Relaxed crystal structures

TiFeAl (Amm2), relaxed in r2SCAN:
{"group": "Amm2", "cell": {"a": 8.126, "b": 4.964, "c": 8.527}, "sites": [["Ti", "4c", 0.1783, 0, 0], ["Ti", "4c", 0.3033, 0, 0.3307], ["Fe", "2a", 0, 0, 0.4994], ["Fe", "2b", 0.5, 0, 0.8322], ["Fe", "4d", 0, 0.2395, 0.2579], ["Al", "4c", 0.2415, 0, 0.6753], ["Al", "4e", 0.5, 0.2447, 0.0772]]}
